Relaxed structures from a DFT study of pyridine adsorbed on bare Rh(111)

They can include metastable forms and reference structures, such as a clean host or a free molecule. Learned potentials proposed many of the starting structures, and made any amorphous part.

A slab (C5H5NRh64), relaxed in r2SCAN+rVV10 with the first 32 atoms held:
75
Lattice="10.7142 0 0 -5.3571 9.2788 0 0 0 27" pbc="T T F"
Rh 0 1.546 5
Rh 2.679 1.546 5
Rh 5.357 1.546 5
Rh 8.036 1.546 5
Rh -1.339 3.866 5
Rh 1.339 3.866 5
Rh 4.018 3.866 5
Rh 6.696 3.866 5
Rh -2.679 6.186 5
Rh 0 6.186 5
Rh 2.679 6.186 5
Rh 5.357 6.186 5
Rh -4.018 8.506 5
Rh -1.339 8.506 5
Rh 1.339 8.506 5
Rh 4.018 8.506 5
Rh 1.339 0.773 7.187
Rh 4.018 0.773 7.187
Rh 6.696 0.773 7.187
Rh 9.375 0.773 7.187
Rh 0 3.093 7.187
Rh 2.679 3.093 7.187
Rh 5.357 3.093 7.187
Rh 8.036 3.093 7.187
Rh -1.339 5.413 7.187
Rh 1.339 5.413 7.187
Rh 4.018 5.413 7.187
Rh 6.696 5.413 7.187
Rh -2.679 7.732 7.187
Rh 0 7.732 7.187
Rh 2.679 7.732 7.187
Rh 5.357 7.732 7.187
Rh 0.005 0.009 9.332
Rh 8.024 0.01 9.331
Rh 1.334 2.326 9.337
Rh 4.013 2.316 9.33
Rh 6.693 2.325 9.333
Rh 2.669 4.645 9.328
Rh 5.36 4.643 9.328
Rh -4.008 6.956 9.341
Rh 1.323 6.956 9.342
Rh 4.014 6.969 9.324
Rh -1.344 2.35 9.352
Rh -0.017 4.65 9.352
Rh -2.67 4.651 9.353
Rh -1.342 6.957 9.361
Rh -2.668 9.265 9.353
Rh -0.019 9.265 9.354
Rh -0.012 1.566 11.489
Rh 2.674 1.553 11.488
Rh 5.341 1.551 11.487
Rh 8.031 1.565 11.485
Rh 1.366 3.843 11.48
Rh 6.655 3.845 11.482
Rh 4.011 3.869 11.48
Rh 2.707 6.195 11.474
Rh 5.31 6.195 11.473
Rh -4.072 8.54 11.472
Rh 1.372 8.536 11.473
Rh 4.008 8.527 11.481
Rh -1.348 3.893 11.621
Rh -2.772 6.187 11.592
Rh 0.08 6.18 11.596
Rh -1.346 8.518 11.635
C -1.353 4.776 13.624
C -2.529 6.988 13.603
C -0.181 6.99 13.604
N -1.356 7.734 13.57
C -2.576 5.562 13.661
C -0.131 5.565 13.663
H -3.41 7.559 13.89
H 0.697 7.564 13.895
H 0.777 5.097 14.031
H 7.23 5.092 14.024
H -1.352 3.823 14.154

A slab (C5H5NRh64), relaxed in rev-vdW-DF2 with the first 32 atoms held:
75
Lattice="10.7806 0 0 -5.3903 9.3363 0 0 0 27.1674" pbc="T T F"
Rh 0 1.556 5.031
Rh 2.696 1.556 5.031
Rh 5.39 1.556 5.031
Rh 8.086 1.556 5.031
Rh -1.347 3.89 5.031
Rh 1.347 3.89 5.031
Rh 4.043 3.89 5.031
Rh 6.737 3.89 5.031
Rh -2.696 6.224 5.031
Rh 0 6.224 5.031
Rh 2.696 6.224 5.031
Rh 5.39 6.224 5.031
Rh -4.043 8.559 5.031
Rh -1.347 8.559 5.031
Rh 1.347 8.559 5.031
Rh 4.043 8.559 5.031
Rh 1.347 0.778 7.232
Rh 4.043 0.778 7.232
Rh 6.737 0.778 7.232
Rh 9.433 0.778 7.232
Rh 0 3.112 7.232
Rh 2.696 3.112 7.232
Rh 5.39 3.112 7.232
Rh 8.086 3.112 7.232
Rh -1.347 5.447 7.232
Rh 1.347 5.447 7.232
Rh 4.043 5.447 7.232
Rh 6.738 5.447 7.232
Rh -2.696 7.78 7.232
Rh 0 7.78 7.232
Rh 2.696 7.78 7.232
Rh 5.39 7.78 7.232
Rh 0.003 0.01 9.391
Rh 8.074 0.011 9.39
Rh 1.342 2.34 9.396
Rh 4.037 2.331 9.391
Rh 6.733 2.34 9.393
Rh -1.353 2.365 9.412
Rh -2.688 4.679 9.413
Rh -0.017 4.678 9.412
Rh 2.685 4.674 9.387
Rh 5.391 4.672 9.388
Rh -4.034 7 9.401
Rh -1.351 7.001 9.422
Rh 1.331 7 9.403
Rh 4.037 7.013 9.384
Rh -2.685 9.323 9.414
Rh -0.02 9.323 9.415
Rh 2.723 6.232 11.546
Rh 5.344 6.233 11.545
Rh -4.097 8.592 11.543
Rh 1.381 8.588 11.544
Rh -0.012 1.576 11.561
Rh 2.69 1.562 11.561
Rh 5.375 1.56 11.559
Rh 8.081 1.574 11.558
Rh 1.374 3.867 11.551
Rh 4.035 3.893 11.553
Rh 6.696 3.869 11.552
Rh 4.033 8.58 11.553
Rh -1.358 3.919 11.684
Rh -2.79 6.226 11.659
Rh 0.08 6.218 11.664
Rh -1.353 8.571 11.707
N -1.361 7.765 13.643
C -1.37 4.8 13.703
C -2.594 5.593 13.738
C -0.142 5.585 13.742
C -2.543 7.024 13.68
C -0.183 7.017 13.683
H -3.425 7.603 13.974
H 0.701 7.59 13.983
H 0.768 5.11 14.118
H 7.272 5.123 14.108
H -1.374 3.841 14.236

A slab (C5H5NRh64), relaxed in vdW-DF2 with the first 32 atoms held:
75
Lattice="11.1738 0 0 -5.5869 9.6768 0 0 0 28.1583" pbc="T T F"
Rh 0 1.612 5.215
Rh 2.794 1.612 5.215
Rh 5.587 1.612 5.215
Rh 8.381 1.612 5.215
Rh -1.396 4.032 5.215
Rh 1.396 4.032 5.215
Rh 4.19 4.032 5.215
Rh 6.983 4.032 5.215
Rh -2.794 6.451 5.215
Rh 0 6.451 5.215
Rh 2.794 6.451 5.215
Rh 5.587 6.451 5.215
Rh -4.19 8.871 5.215
Rh -1.396 8.871 5.215
Rh 1.396 8.871 5.215
Rh 4.19 8.871 5.215
Rh 1.396 0.806 7.495
Rh 4.19 0.806 7.495
Rh 6.983 0.806 7.495
Rh 9.777 0.806 7.495
Rh 0 3.226 7.495
Rh 2.794 3.226 7.495
Rh 5.587 3.226 7.495
Rh 8.381 3.226 7.495
Rh -1.396 5.645 7.495
Rh 1.396 5.645 7.495
Rh 4.19 5.645 7.495
Rh 6.983 5.645 7.495
Rh -2.794 8.064 7.495
Rh 0 8.064 7.495
Rh 2.794 8.064 7.495
Rh 5.587 8.064 7.495
Rh 0.004 0.012 9.723
Rh 8.37 0.013 9.722
Rh 1.392 2.422 9.731
Rh 4.185 2.414 9.727
Rh 6.979 2.422 9.728
Rh 2.784 4.844 9.723
Rh 5.589 4.843 9.723
Rh -4.174 7.253 9.745
Rh 1.374 7.253 9.746
Rh 4.186 7.271 9.719
Rh -1.402 2.462 9.759
Rh -2.785 4.854 9.758
Rh -0.019 4.853 9.756
Rh -1.4 7.253 9.767
Rh -2.776 9.658 9.757
Rh -0.025 9.659 9.759
Rh -0.011 1.636 11.98
Rh 2.788 1.617 11.981
Rh 5.571 1.616 11.979
Rh 8.378 1.633 11.976
Rh 1.433 3.999 11.961
Rh 4.184 4.033 11.972
Rh 6.933 3.999 11.962
Rh 2.829 6.463 11.962
Rh 5.534 6.461 11.962
Rh -4.254 8.913 11.951
Rh 1.44 8.91 11.951
Rh 4.181 8.897 11.969
Rh -1.404 4.064 12.128
Rh -2.913 6.445 12.096
Rh 0.106 6.439 12.1
Rh -1.404 8.891 12.153
C -2.589 7.259 14.237
C -0.229 7.26 14.237
N -1.41 8.001 14.172
C -1.408 5.061 14.286
C -2.634 5.836 14.312
C -0.183 5.837 14.313
H -3.473 7.838 14.479
H 0.653 7.839 14.48
H 0.732 5.363 14.645
H 7.624 5.361 14.64
H -1.408 4.075 14.739
